Relaxed structures from a DFT study of Ru on Pt's site in free-standing monolayer 1T-PtSe2

They can include metastable forms and reference structures, such as a clean host or a free molecule. Learned potentials proposed many of the starting structures, and made any amorphous part.

A slab (Pt24RuSe50, charge +2), relaxed in r2SCAN+rVV10:
75
Lattice="18.4222 0 0 -9.2111 15.9541 0 0 0 19" pbc="T T F"
Se 16.431 1.15 7.955
Se 12.928 1.039 8.329
Se 0.037 4.243 8.308
Se 11.07 4.245 8.35
Se 14.776 4.239 8.329
Se 5.556 13.801 8.309
Se -5.588 13.862 8.331
Se 5.488 1.049 8.377
Se 9.217 1.039 8.378
Se 1.704 1.077 8.362
Se 3.663 4.236 8.366
Se 7.368 4.238 8.36
Se -1.834 7.445 8.352
Se 1.83 7.447 8.366
Se 5.525 7.447 8.353
Se 9.225 7.455 8.361
Se 12.92 7.453 8.378
Se -3.697 10.65 8.359
Se -0.011 10.643 8.362
Se 3.677 10.646 8.366
Se 7.374 10.664 8.367
Se 11.047 10.677 8.378
Se -1.861 13.832 8.359
Se 1.847 13.82 8.352
Se 9.13 13.939 8.364
Ru 17.994 0.246 9.482
Pt 14.852 0.004 9.593
Pt 16.633 3.091 9.593
Pt 3.582 0.033 9.659
Pt 7.348 0 9.692
Pt 1.825 3.182 9.709
Pt 5.518 3.185 9.688
Pt 9.219 3.183 9.681
Pt 12.922 3.176 9.651
Pt -3.662 6.354 9.677
Pt 0.004 6.365 9.678
Pt 3.685 6.379 9.678
Pt 7.374 6.379 9.674
Pt 11.065 6.379 9.681
Pt -5.537 9.59 9.692
Pt -1.853 9.578 9.68
Pt 1.838 9.575 9.683
Pt 5.529 9.573 9.678
Pt 9.212 9.583 9.689
Pt -3.729 12.789 9.662
Pt -0.01 12.771 9.68
Pt 3.701 12.769 9.678
Pt 7.368 12.783 9.71
Pt 10.974 12.835 9.66
Pt 1.878 15.95 9.677
Se -7.597 15.022 10.92
Se 0.012 2.102 11.044
Se 3.668 2.13 11.026
Se 7.368 2.135 11.01
Se 11.088 2.133 10.993
Se 14.788 2.099 10.968
Se -1.816 5.216 10.958
Se 1.851 5.32 11.017
Se 5.531 5.318 10.999
Se 9.218 5.314 10.996
Se 12.908 5.286 10.993
Se -3.691 8.491 10.999
Se -0.01 8.496 11.001
Se 3.69 8.506 10.998
Se 7.371 8.505 11
Se 11.047 8.506 11.011
Se -1.877 11.72 10.991
Se 1.848 11.715 11.001
Se 5.53 11.691 11.018
Se 9.201 11.713 11.027
Se -5.592 11.751 10.978
Se -3.762 14.922 10.978
Se 0.013 14.906 10.998
Se 3.787 14.919 10.958
Se 7.397 14.893 11.045

A slab (Pt24RuSe50, charge +2, net moment 2 μB), relaxed in r2SCAN+rVV10:
75
Lattice="18.4222 0 0 -9.2111 15.9541 0 0 0 19" pbc="T T F"
Se 16.552 1.153 7.973
Se 0.004 4.28 8.141
Se 14.732 4.278 8.139
Se 1.679 1.033 8.224
Se 5.47 1.042 8.2
Se 9.229 1.039 8.197
Se 12.989 1.033 8.194
Se 3.646 4.229 8.194
Se 7.352 4.226 8.188
Se 11.061 4.233 8.176
Se 5.518 7.445 8.182
Se 9.212 7.435 8.176
Se -1.84 7.462 8.182
Se 1.832 7.456 8.188
Se 12.903 7.454 8.188
Se -3.691 10.646 8.182
Se -0.001 10.648 8.188
Se 11.048 10.641 8.172
Se 3.688 10.658 8.195
Se 7.378 10.659 8.193
Se -5.577 13.835 8.169
Se -1.856 13.828 8.179
Se 1.871 13.824 8.184
Se 5.58 13.813 8.185
Se 9.148 13.85 8.166
Pt -1.841 3.207 9.436
Pt 3.576 0.001 9.503
Pt 7.347 0 9.505
Pt 11.106 0 9.505
Pt 14.898 0.001 9.503
Ru 18.041 0.005 9.499
Pt 1.791 3.181 9.519
Pt 5.498 3.175 9.515
Pt 9.211 3.176 9.508
Pt 12.92 3.181 9.485
Pt -3.677 6.38 9.501
Pt -0.002 6.391 9.512
Pt 3.675 6.371 9.502
Pt 7.366 6.366 9.497
Pt 11.056 6.371 9.498
Pt -1.846 9.588 9.512
Pt 1.846 9.584 9.512
Pt 5.535 9.576 9.509
Pt 9.21 9.563 9.497
Pt 12.886 9.583 9.507
Pt -3.714 12.78 9.493
Pt 0.001 12.778 9.501
Pt 3.71 12.774 9.524
Pt 11 12.774 9.488
Pt 7.37 12.747 9.573
Se -0.062 2.106 10.841
Se 3.634 2.12 10.839
Se 7.355 2.126 10.831
Se 11.082 2.131 10.826
Se 14.791 2.143 10.824
Se -1.834 5.295 10.816
Se 1.836 5.313 10.836
Se 5.52 5.308 10.827
Se 9.209 5.307 10.821
Se 12.899 5.297 10.814
Se -3.692 8.51 10.828
Se 0.001 8.519 10.833
Se 3.693 8.5 10.821
Se 7.372 8.493 10.827
Se 11.044 8.499 10.822
Se -5.567 11.726 10.813
Se -1.859 11.729 10.82
Se 1.851 11.722 10.834
Se -7.534 14.923 10.781
Se -3.742 14.913 10.808
Se 0.018 14.915 10.813
Se 3.779 14.923 10.815
Se 5.521 11.678 10.871
Se 9.215 11.674 10.867
Se 7.349 14.807 11.027

A slab (Pt24RuSe50, charge +2, net moment 4 μB), relaxed in r2SCAN+rVV10:
75
Lattice="18.4222 0 0 -9.2111 15.9541 0 0 0 19" pbc="T T F"
Se 16.527 1.077 8.046
Se 14.743 4.251 8.15
Se 11.048 10.632 8.146
Se -5.541 13.831 8.141
Se 9.195 13.837 8.132
Se 1.751 1.027 8.2
Se 5.503 1.048 8.173
Se 9.218 1.052 8.17
Se 12.917 1.053 8.164
Se 0.003 4.238 8.162
Se 3.66 4.222 8.186
Se 7.35 4.238 8.178
Se 11.048 4.251 8.159
Se -1.837 7.441 8.164
Se 1.835 7.434 8.175
Se 5.513 7.444 8.18
Se 9.199 7.442 8.168
Se 12.901 7.445 8.17
Se -3.686 10.638 8.155
Se 0.002 10.634 8.167
Se 3.683 10.645 8.181
Se 7.37 10.662 8.179
Se -1.841 13.826 8.157
Se 1.857 13.819 8.174
Se 5.531 13.823 8.178
Pt 7.364 0 9.493
Pt 11.073 0.002 9.495
Pt 14.758 0.001 9.499
Pt 1.82 3.166 9.52
Pt 5.512 3.173 9.514
Pt 9.209 3.187 9.495
Pt 12.898 3.192 9.475
Pt 16.579 3.173 9.471
Pt -3.678 6.373 9.488
Pt -0.001 6.37 9.499
Pt 3.675 6.365 9.505
Pt 7.36 6.374 9.501
Pt 11.05 6.383 9.489
Pt -5.532 9.585 9.484
Pt -1.844 9.577 9.487
Pt 1.843 9.569 9.498
Pt 5.533 9.582 9.503
Pt 9.211 9.576 9.486
Pt -3.692 12.778 9.475
Pt 0.003 12.768 9.491
Pt 3.69 12.765 9.518
Pt 7.371 12.78 9.52
Pt 11.041 12.772 9.461
Ru 8.995 15.934 9.489
Pt -5.571 15.95 9.491
Se 3.668 2.115 10.843
Se 7.37 2.128 10.829
Se 11.064 2.138 10.815
Se 14.74 2.133 10.817
Se -1.84 5.29 10.811
Se 1.837 5.307 10.837
Se 5.523 5.311 10.834
Se 9.211 5.32 10.819
Se 12.895 5.313 10.809
Se -3.689 8.511 10.81
Se -0.004 8.505 10.819
Se 3.694 8.505 10.82
Se 7.377 8.511 10.824
Se 11.05 8.518 10.811
Se -5.541 11.728 10.8
Se -1.85 11.714 10.81
Se 1.843 11.701 10.83
Se 5.538 11.704 10.842
Se 9.224 11.709 10.824
Se -7.449 14.911 10.79
Se -3.702 14.905 10.811
Se 0.01 14.903 10.815
Se 3.704 14.904 10.83
Se -0.021 2.099 10.851
Se 7.314 14.873 10.954

A slab (Pt24RuSe50, net moment 2 μB), relaxed in r2SCAN+rVV10:
75
Lattice="18.4222 0 0 -9.2111 15.9541 0 0 0 19" pbc="T T F"
Se 1.848 1.092 8.08
Se 5.493 1.058 8.129
Se 9.206 1.06 8.119
Se 12.917 1.057 8.122
Se 7.374 4.25 8.116
Se 11.065 4.248 8.123
Se 14.754 4.239 8.122
Se 0.005 4.254 8.115
Se 3.696 4.269 8.106
Se -1.842 7.447 8.113
Se 1.844 7.448 8.116
Se 5.53 7.443 8.113
Se 9.218 7.444 8.116
Se 12.896 7.452 8.119
Se -0.006 10.639 8.115
Se 3.683 10.633 8.117
Se 7.362 10.619 8.106
Se -3.694 10.651 8.119
Se 11.041 10.668 8.129
Se -5.549 13.84 8.136
Se -1.86 13.828 8.119
Se 1.841 13.826 8.113
Se 5.53 13.823 8.115
Se 9.188 13.807 8.08
Se 16.663 1.016 8.164
Pt 7.352 0.003 9.441
Pt 11.062 -0.001 9.437
Pt -1.817 3.17 9.444
Pt 1.85 3.199 9.429
Pt 5.525 3.193 9.438
Pt 9.216 3.187 9.443
Pt 12.911 3.182 9.447
Pt -3.679 6.375 9.437
Pt 0.001 6.382 9.437
Pt 3.686 6.387 9.44
Pt 7.373 6.38 9.438
Pt 11.059 6.379 9.443
Pt -1.849 9.576 9.437
Pt 1.838 9.575 9.439
Pt 5.523 9.568 9.44
Pt 9.208 9.573 9.438
Pt 12.885 9.586 9.442
Pt -0.006 12.768 9.437
Pt 3.685 12.763 9.437
Pt 7.366 12.752 9.43
Pt 5.558 15.943 9.445
Pt 3.658 0.006 9.47
Pt -3.698 12.771 9.452
Pt 11.035 12.783 9.47
Ru -9.047 15.859 9.503
Se 0.038 2.106 10.755
Se 3.679 2.143 10.771
Se 7.368 2.129 10.766
Se 11.062 2.123 10.765
Se 14.761 2.114 10.767
Se -1.838 5.311 10.759
Se 1.843 5.327 10.765
Se 5.53 5.317 10.759
Se 9.217 5.315 10.765
Se 12.904 5.313 10.766
Se -3.693 8.509 10.756
Se -0.008 8.512 10.76
Se 3.678 8.512 10.769
Se 7.371 8.506 10.759
Se 11.051 8.509 10.767
Se -5.54 11.707 10.777
Se -1.849 11.704 10.765
Se 1.835 11.705 10.761
Se 5.52 11.694 10.766
Se 9.195 11.697 10.772
Se -3.697 14.899 10.777
Se -0.004 14.898 10.756
Se 3.693 14.89 10.759
Se 7.407 14.868 10.756
Se -7.314 14.859 10.92

A slab (Pt24RuSe50), relaxed in r2SCAN+rVV10:
75
Lattice="18.4222 0 0 -9.2111 15.9541 0 0 0 19" pbc="T T F"
Se 1.792 1.221 8.03
Se -0.007 4.304 8.147
Se 3.72 4.323 8.125
Se 5.387 1.035 8.206
Se 9.167 1.043 8.201
Se 12.924 1.046 8.199
Se 16.721 1.017 8.242
Se 7.361 4.231 8.184
Se 11.06 4.215 8.202
Se 14.76 4.225 8.191
Se 9.225 7.416 8.184
Se 12.906 7.411 8.184
Se -1.839 7.46 8.181
Se 1.855 7.484 8.17
Se 5.553 7.468 8.171
Se -3.691 10.641 8.197
Se 7.4 10.641 8.187
Se 11.074 10.588 8.191
Se 0 10.657 8.173
Se 3.708 10.657 8.171
Se -5.6 13.799 8.197
Se -1.887 13.832 8.173
Se 1.846 13.839 8.168
Se 5.586 13.838 8.173
Se 9.326 13.794 8.184
Pt 1.857 3.271 9.433
Ru 0.323 0.001 9.499
Pt 3.468 0 9.5
Pt 7.283 0 9.503
Pt 11.053 0 9.503
Pt 14.821 0.001 9.502
Pt -1.783 3.172 9.505
Pt 5.49 3.188 9.49
Pt 9.199 3.17 9.519
Pt 12.922 3.168 9.524
Pt 11.065 6.349 9.513
Pt -3.662 6.361 9.507
Pt 0.012 6.412 9.495
Pt 3.7 6.423 9.49
Pt 7.372 6.369 9.501
Pt 9.223 9.543 9.511
Pt 12.912 9.531 9.517
Pt -1.839 9.586 9.506
Pt 1.854 9.606 9.495
Pt 5.549 9.594 9.501
Pt -3.72 12.767 9.515
Pt -0.011 12.785 9.488
Pt 3.712 12.787 9.483
Pt 7.429 12.783 9.5
Pt 11.069 12.683 9.57
Se 7.323 2.122 10.833
Se 11.057 2.116 10.839
Se 14.797 2.117 10.832
Se 0.115 2.16 10.819
Se 3.611 2.154 10.805
Se -1.811 5.313 10.82
Se 5.519 5.313 10.809
Se 9.21 5.298 10.834
Se 12.919 5.298 10.837
Se 1.862 5.365 10.814
Se -3.658 8.487 10.836
Se 0.014 8.538 10.823
Se 3.695 8.543 10.824
Se 7.372 8.495 10.826
Se 11.067 8.472 10.837
Se -1.851 11.725 10.822
Se 1.85 11.74 10.805
Se 5.55 11.73 10.816
Se -3.825 14.92 10.798
Se -0.045 14.913 10.806
Se 3.714 14.909 10.807
Se 7.51 14.938 10.761
Se -5.491 11.632 10.88
Se 9.205 11.652 10.857
Se -7.421 14.735 10.97

A slab (Pt24RuSe50, charge +1, net moment 3 μB), relaxed in r2SCAN+rVV10:
75
Lattice="18.4222 0 0 -9.2111 15.9541 0 0 0 19" pbc="T T F"
Se 16.52 1.097 8.06
Se 1.79 1.058 8.226
Se 5.518 1.061 8.217
Se 9.215 1.053 8.224
Se 12.908 1.054 8.203
Se 3.668 4.241 8.227
Se 14.752 4.249 8.203
Se 0.008 4.252 8.215
Se 7.363 4.252 8.216
Se 11.055 4.254 8.207
Se -1.834 7.443 8.225
Se 1.833 7.444 8.232
Se 12.908 7.447 8.225
Se 5.518 7.452 8.226
Se 9.211 7.452 8.217
Se -3.685 10.639 8.224
Se -0.001 10.637 8.231
Se 3.681 10.646 8.233
Se 11.052 10.643 8.217
Se 7.374 10.659 8.228
Se -5.54 13.835 8.213
Se -1.846 13.826 8.224
Se 1.849 13.821 8.226
Se 5.534 13.821 8.217
Se 9.191 13.87 8.223
Pt 3.656 0.01 9.532
Pt 7.36 0.001 9.545
Pt 11.07 0 9.542
Pt 14.76 0.003 9.524
Ru 18.247 0.093 9.502
Pt 5.522 3.189 9.542
Pt 9.212 3.189 9.537
Pt 12.902 3.187 9.521
Pt 16.589 3.17 9.521
Pt -3.675 6.367 9.543
Pt 3.679 6.372 9.548
Pt 7.368 6.383 9.539
Pt 11.055 6.382 9.537
Pt -5.53 9.579 9.546
Pt 5.533 9.584 9.549
Pt 9.211 9.578 9.543
Pt -3.696 12.77 9.542
Pt 11.031 12.781 9.532
Pt 1.832 3.189 9.565
Pt 0 6.376 9.558
Pt -1.845 9.573 9.551
Pt 1.842 9.573 9.555
Pt -0.002 12.766 9.55
Pt 3.689 12.767 9.56
Pt 7.366 12.774 9.567
Se -7.447 14.934 10.817
Se -0.009 2.136 10.932
Se 3.68 2.126 10.875
Se 7.366 2.132 10.863
Se 11.065 2.134 10.856
Se 14.746 2.123 10.854
Se -1.838 5.285 10.865
Se 1.843 5.315 10.886
Se 5.529 5.316 10.869
Se 9.211 5.318 10.858
Se 12.896 5.304 10.857
Se -3.689 8.499 10.867
Se -0.002 8.505 10.879
Se 3.693 8.505 10.868
Se 7.373 8.509 10.87
Se 11.048 8.508 10.864
Se -5.548 11.715 10.86
Se -1.853 11.706 10.869
Se 1.844 11.704 10.879
Se 5.53 11.702 10.887
Se 9.211 11.704 10.877
Se -3.709 14.902 10.859
Se 0.005 14.9 10.866
Se 3.713 14.904 10.866
Se 7.352 14.894 10.94

A slab (Pt24RuSe50, charge +1, net moment 1 μB), relaxed in r2SCAN+rVV10:
75
Lattice="18.4222 0 0 -9.2111 15.9541 0 0 0 19" pbc="T T F"
Se 1.807 1.157 7.992
Se 5.402 1.031 8.138
Se 9.182 1.039 8.114
Se 12.953 1.035 8.116
Se 7.358 4.228 8.103
Se 11.068 4.218 8.107
Se 14.776 4.221 8.101
Se 0.002 4.289 8.063
Se 3.698 4.294 8.067
Se 9.218 7.428 8.096
Se 12.902 7.434 8.09
Se -1.835 7.46 8.09
Se 1.852 7.473 8.097
Se 5.536 7.457 8.101
Se 3.7 10.648 8.103
Se 7.381 10.634 8.104
Se 11.047 10.646 8.115
Se -3.692 10.655 8.107
Se 0.001 10.652 8.1
Se -5.591 13.82 8.122
Se -1.88 13.828 8.101
Se 1.852 13.828 8.093
Se 5.579 13.826 8.097
Se 9.258 13.818 8.09
Se 16.763 0.998 8.161
Pt 7.307 0 9.426
Pt 11.069 -0.001 9.417
Pt -1.783 3.168 9.417
Pt 1.843 3.231 9.371
Pt 5.496 3.184 9.419
Pt 9.209 3.172 9.429
Pt 12.93 3.167 9.429
Pt -3.669 6.365 9.407
Pt 0.006 6.401 9.412
Pt 3.69 6.402 9.419
Pt 7.371 6.368 9.419
Pt 11.063 6.357 9.417
Pt -1.845 9.584 9.42
Pt 1.848 9.595 9.424
Pt 5.539 9.581 9.429
Pt 9.216 9.552 9.425
Pt 12.894 9.561 9.422
Pt -3.715 12.771 9.44
Pt -0.006 12.78 9.415
Pt 3.71 12.779 9.415
Pt 7.414 12.765 9.426
Pt 5.632 15.943 9.429
Pt 11.046 12.736 9.492
Ru -8.826 15.872 9.517
Pt -5.703 15.951 9.461
Se 0.079 2.11 10.738
Se 11.069 2.12 10.746
Se 14.799 2.115 10.749
Se -1.826 5.307 10.728
Se 1.845 5.332 10.735
Se 5.525 5.307 10.735
Se 9.218 5.3 10.743
Se 12.915 5.301 10.738
Se -3.683 8.492 10.731
Se 0 8.525 10.742
Se 7.378 8.492 10.744
Se 11.061 8.48 10.745
Se -1.854 11.719 10.745
Se 1.849 11.732 10.736
Se 5.551 11.718 10.747
Se -3.78 14.916 10.742
Se -0.024 14.915 10.726
Se 3.729 14.912 10.726
Se 7.513 14.909 10.711
Se 7.341 2.126 10.753
Se 3.625 2.154 10.758
Se 3.69 8.524 10.751
Se -5.523 11.662 10.782
Se 9.203 11.659 10.788
Se -7.332 14.749 11.008

A slab (Pt24RuSe50, charge +1, net moment 3 μB), relaxed in HSE06:
75
Lattice="18.4601 0 0 -9.23 15.9869 0 0 0 19" pbc="T T F"
Se 16.561 1.073 8.049
Se 1.757 1.047 8.232
Se 5.511 1.06 8.204
Se 9.233 1.056 8.198
Se 12.947 1.053 8.187
Se 0.006 4.258 8.189
Se 3.669 4.254 8.207
Se 7.373 4.262 8.19
Se 11.079 4.262 8.179
Se 14.785 4.251 8.177
Se -1.838 7.459 8.2
Se 1.838 7.466 8.205
Se 5.535 7.481 8.194
Se 9.232 7.472 8.184
Se 12.94 7.46 8.198
Se -3.688 10.66 8.2
Se -0.001 10.662 8.21
Se 3.69 10.678 8.208
Se 7.396 10.707 8.202
Se 11.085 10.664 8.183
Se -5.548 13.865 8.188
Se -1.85 13.855 8.201
Se 1.853 13.851 8.207
Se 5.544 13.859 8.201
Se 9.228 13.884 8.162
Pt 3.646 0.003 9.5
Pt 7.372 0.003 9.498
Pt 11.09 0.003 9.498
Pt 14.789 0.004 9.5
Ru 18.23 0.005 9.504
Pt 1.831 3.19 9.52
Pt 5.527 3.197 9.499
Pt 9.228 3.199 9.487
Pt 12.927 3.195 9.475
Pt 16.622 3.173 9.474
Pt -3.68 6.378 9.495
Pt 0.004 6.39 9.506
Pt 3.693 6.398 9.496
Pt 7.384 6.401 9.487
Pt 11.079 6.397 9.484
Pt -5.537 9.596 9.497
Pt -1.846 9.592 9.506
Pt 1.849 9.597 9.508
Pt 5.55 9.616 9.498
Pt 9.234 9.603 9.487
Pt -3.702 12.796 9.496
Pt -0.002 12.795 9.507
Pt 3.697 12.798 9.519
Pt 7.393 12.821 9.523
Pt 11.061 12.803 9.477
Se -0.002 2.112 10.84
Se 3.682 2.129 10.809
Se 7.38 2.139 10.794
Se 11.083 2.143 10.788
Se 14.773 2.137 10.797
Se -1.834 5.288 10.792
Se 1.854 5.331 10.81
Se 5.542 5.334 10.794
Se 9.229 5.332 10.783
Se 12.92 5.316 10.784
Se -3.695 8.513 10.798
Se 0.003 8.522 10.808
Se 3.71 8.533 10.794
Se 7.392 8.534 10.793
Se 11.068 8.527 10.787
Se -5.56 11.738 10.789
Se -1.856 11.73 10.804
Se 1.848 11.731 10.815
Se 5.555 11.741 10.818
Se 9.236 11.734 10.806
Se -7.471 14.944 10.767
Se -3.718 14.933 10.793
Se 0.003 14.937 10.797
Se 3.715 14.94 10.81
Se 7.332 14.919 10.951

A slab (Pt24RuSe50, charge +1, net moment 1 μB), relaxed in HSE06:
75
Lattice="18.4601 0 0 -9.23 15.9869 0 0 0 19" pbc="T T F"
Se 16.586 1.202 7.998
Se 0.013 4.303 8.244
Se 14.774 4.294 8.245
Se 1.696 1.048 8.309
Se 5.494 1.039 8.302
Se 9.261 1.034 8.304
Se 13.031 1.034 8.283
Se 3.669 4.242 8.283
Se 7.381 4.228 8.29
Se 11.093 4.24 8.281
Se 5.535 7.443 8.281
Se 9.234 7.442 8.287
Se -1.849 7.487 8.291
Se 1.838 7.476 8.293
Se 12.928 7.473 8.301
Se 7.383 10.644 8.302
Se -3.707 10.671 8.298
Se -0.004 10.672 8.297
Se 3.695 10.665 8.302
Se 11.063 10.666 8.306
Se 5.602 13.822 8.276
Se -5.599 13.862 8.283
Se -1.858 13.856 8.288
Se 1.878 13.85 8.283
Se 9.148 13.869 8.296
Pt 14.952 -0.002 9.544
Ru 18.07 0.086 9.481
Pt -1.831 3.218 9.514
Pt 3.584 0.009 9.575
Pt 1.805 3.193 9.581
Pt 5.516 3.178 9.59
Pt 9.241 3.177 9.589
Pt 12.959 3.186 9.564
Pt -3.686 6.401 9.588
Pt -0.002 6.412 9.588
Pt 3.683 6.383 9.581
Pt 7.382 6.369 9.582
Pt 11.083 6.379 9.587
Pt -1.853 9.613 9.599
Pt 1.847 9.603 9.598
Pt 5.535 9.567 9.594
Pt 9.227 9.568 9.599
Pt 12.91 9.604 9.605
Pt 7.385 12.744 9.643
Pt -3.725 12.81 9.582
Pt 0.005 12.805 9.585
Pt 3.726 12.792 9.595
Pt 11.017 12.811 9.593
Pt -1.859 15.985 9.59
Pt 1.915 15.983 9.581
Se -7.583 14.994 10.816
Se -0.04 2.131 10.901
Se 3.642 2.129 10.885
Se 7.378 2.129 10.889
Se 11.119 2.129 10.881
Se 14.837 2.133 10.859
Se -1.835 5.304 10.872
Se 1.838 5.325 10.885
Se 5.527 5.312 10.882
Se 9.233 5.308 10.883
Se 12.933 5.303 10.877
Se -3.696 8.531 10.9
Se -0.004 8.539 10.899
Se 3.687 8.509 10.891
Se 7.378 8.493 10.891
Se 11.072 8.505 10.897
Se 1.862 11.748 10.891
Se 5.527 11.68 10.926
Se 9.231 11.684 10.927
Se -5.577 11.756 10.887
Se -1.86 11.758 10.885
Se 0.035 14.946 10.872
Se -3.751 14.95 10.868
Se 3.831 14.954 10.85
Se 7.43 14.826 11.002

A slab (Pt24RuSe50), relaxed in HSE06:
75
Lattice="18.4601 0 0 -9.23 15.9869 0 0 0 19" pbc="T T F"
Se 1.785 1.225 8.039
Se 3.728 4.333 8.138
Se 5.387 1.035 8.223
Se 9.181 1.042 8.22
Se 12.951 1.047 8.218
Se 7.376 4.238 8.2
Se 11.085 4.222 8.221
Se 14.795 4.231 8.212
Se -0.007 4.313 8.166
Se 9.246 7.431 8.201
Se 12.934 7.426 8.203
Se -1.843 7.476 8.2
Se 1.86 7.5 8.187
Se 5.566 7.485 8.186
Se 11.099 10.615 8.215
Se -3.699 10.664 8.219
Se -0.001 10.679 8.192
Se 3.717 10.679 8.187
Se 7.418 10.662 8.203
Se -5.613 13.827 8.222
Se 9.351 13.816 8.201
Se -1.894 13.86 8.194
Se 1.849 13.867 8.186
Se 5.599 13.867 8.191
Se 16.765 1.017 8.266
Pt 1.861 3.279 9.425
Ru 0.329 -0.001 9.5
Pt 3.472 0 9.5
Pt 7.294 0 9.5
Pt 11.075 0 9.5
Pt 14.855 0 9.5
Pt -1.782 3.179 9.505
Pt 5.501 3.195 9.483
Pt 9.218 3.176 9.514
Pt 12.951 3.173 9.521
Pt -3.668 6.373 9.504
Pt 0.013 6.426 9.491
Pt 3.709 6.436 9.482
Pt 7.388 6.381 9.495
Pt 11.089 6.361 9.509
Pt -1.842 9.605 9.504
Pt 1.859 9.626 9.49
Pt 5.562 9.614 9.495
Pt 9.243 9.561 9.507
Pt 12.939 9.551 9.516
Pt -3.729 12.792 9.516
Pt -0.012 12.811 9.485
Pt 3.72 12.814 9.478
Pt 7.447 12.808 9.494
Pt 11.091 12.708 9.573
Se 7.534 14.969 10.734
Se 7.336 2.127 10.805
Se 11.079 2.12 10.813
Se 14.83 2.12 10.807
Se 0.121 2.17 10.798
Se 3.617 2.159 10.777
Se -1.812 5.325 10.796
Se 5.531 5.323 10.78
Se 9.229 5.308 10.807
Se 12.947 5.308 10.812
Se 1.869 5.372 10.784
Se -3.665 8.502 10.812
Se 7.388 8.511 10.798
Se 11.09 8.487 10.812
Se 0.016 8.556 10.798
Se 3.704 8.561 10.795
Se -1.855 11.748 10.799
Se 9.223 11.674 10.833
Se 1.854 11.765 10.779
Se 5.565 11.756 10.787
Se -0.049 14.945 10.779
Se 3.722 14.94 10.781
Se -3.844 14.952 10.776
Se -5.502 11.654 10.861
Se -7.444 14.761 10.961

A slab (Pt24RuSe50, charge -1, net moment 1 μB), relaxed in r2SCAN+rVV10:
75
Lattice="18.4222 0 0 -9.2111 15.9541 0 0 0 19" pbc="T T F"
Se 1.853 1.072 8.179
Se 5.537 1.071 8.173
Se 9.211 1.071 8.176
Se 12.886 1.071 8.173
Se 16.569 1.073 8.179
Se 0 4.252 8.178
Se 3.698 4.261 8.173
Se 7.372 4.256 8.185
Se 11.05 4.256 8.185
Se 14.724 4.261 8.172
Se -1.846 7.442 8.169
Se 1.847 7.442 8.169
Se 5.534 7.441 8.176
Se 9.211 7.441 8.186
Se 12.888 7.441 8.176
Se -3.689 10.634 8.169
Se 0.001 10.637 8.163
Se 3.69 10.634 8.17
Se 7.371 10.622 8.174
Se 11.052 10.62 8.173
Se -5.53 13.828 8.178
Se -1.843 13.832 8.169
Se 1.844 13.833 8.169
Se 5.531 13.829 8.178
Se 9.212 13.812 8.18
Ru 0 0 9.488
Pt 3.685 0 9.498
Pt 7.37 0 9.5
Pt 11.053 0 9.5
Pt 14.737 0 9.498
Pt -1.844 3.194 9.498
Pt 1.843 3.193 9.498
Pt 5.526 3.19 9.505
Pt 9.211 3.191 9.51
Pt 12.896 3.191 9.505
Pt -3.685 6.383 9.5
Pt 0 6.382 9.494
Pt 3.685 6.383 9.5
Pt 7.369 6.381 9.51
Pt 11.053 6.381 9.51
Pt -5.526 9.571 9.5
Pt -1.842 9.573 9.49
Pt 1.843 9.573 9.49
Pt 5.526 9.571 9.5
Pt 9.211 9.572 9.505
Pt -7.367 12.76 9.499
Pt -3.684 12.763 9.494
Pt 0.001 12.764 9.49
Pt 3.686 12.764 9.494
Pt 7.369 12.761 9.5
Se -0.001 2.137 10.812
Se 3.68 2.125 10.82
Se 7.367 2.122 10.83
Se 11.055 2.122 10.83
Se 14.742 2.126 10.82
Se -1.84 5.333 10.826
Se 1.84 5.332 10.826
Se 5.521 5.319 10.83
Se 9.211 5.317 10.837
Se 12.901 5.32 10.83
Se -3.677 8.513 10.824
Se 0 8.513 10.814
Se 3.677 8.513 10.824
Se 7.365 8.512 10.831
Se 11.058 8.512 10.83
Se -5.513 11.693 10.826
Se -1.839 11.698 10.814
Se 1.84 11.699 10.814
Se 5.514 11.694 10.827
Se 9.212 11.703 10.82
Se -7.362 14.884 10.813
Se -3.675 14.882 10.825
Se 0 14.883 10.823
Se 3.675 14.883 10.826
Se 7.363 14.885 10.814

A slab (Pt24RuSe50, charge -1, net moment 1 μB), relaxed in HSE06:
75
Lattice="18.4601 0 0 -9.23 15.9869 0 0 0 19" pbc="T T F"
Se 1.86 1.077 8.202
Se 5.547 1.074 8.196
Se 9.23 1.075 8.198
Se 12.914 1.074 8.197
Se 16.599 1.08 8.203
Se -0.001 4.261 8.203
Se 3.705 4.269 8.195
Se 7.388 4.265 8.209
Se 11.072 4.265 8.21
Se 14.753 4.271 8.196
Se -1.851 7.457 8.191
Se 1.851 7.457 8.191
Se 5.546 7.456 8.199
Se 9.23 7.455 8.21
Se 12.913 7.455 8.199
Se 7.386 10.643 8.197
Se 11.075 10.641 8.196
Se -3.698 10.655 8.19
Se 0 10.658 8.182
Se 3.698 10.656 8.19
Se 9.232 13.835 8.205
Se -5.543 13.856 8.202
Se -1.847 13.861 8.189
Se 1.848 13.862 8.189
Se 5.544 13.858 8.203
Ru 0 0 9.496
Pt 3.693 -0.001 9.499
Pt 7.385 0 9.499
Pt 11.076 0 9.499
Pt 14.767 0 9.501
Pt -1.848 3.203 9.5
Pt 1.847 3.201 9.499
Pt 5.537 3.197 9.506
Pt 9.23 3.197 9.512
Pt 12.922 3.197 9.507
Pt -3.693 6.397 9.501
Pt 0 6.396 9.495
Pt 3.692 6.396 9.5
Pt 7.384 6.394 9.512
Pt 11.076 6.394 9.512
Pt -5.537 9.59 9.5
Pt -1.846 9.593 9.489
Pt 1.846 9.593 9.488
Pt 5.537 9.591 9.501
Pt 9.23 9.591 9.507
Pt -7.382 12.784 9.501
Pt -3.692 12.789 9.493
Pt 0 12.79 9.487
Pt 3.693 12.79 9.494
Pt 7.384 12.786 9.502
Se 3.687 2.129 10.798
Se 7.382 2.125 10.809
Se 11.077 2.125 10.81
Se 14.773 2.13 10.798
Se -0.002 2.151 10.797
Se -1.845 5.346 10.806
Se 1.844 5.344 10.805
Se 5.532 5.33 10.81
Se 9.23 5.328 10.818
Se 12.928 5.331 10.81
Se -3.683 8.532 10.802
Se 0 8.532 10.791
Se 3.684 8.531 10.802
Se 7.379 8.529 10.81
Se 11.081 8.529 10.81
Se -5.522 11.716 10.805
Se -1.841 11.723 10.79
Se 1.842 11.723 10.79
Se 5.524 11.717 10.805
Se 9.231 11.727 10.799
Se -7.371 14.909 10.796
Se -3.682 14.912 10.802
Se 0 14.913 10.8
Se 3.682 14.913 10.804
Se 7.371 14.911 10.799
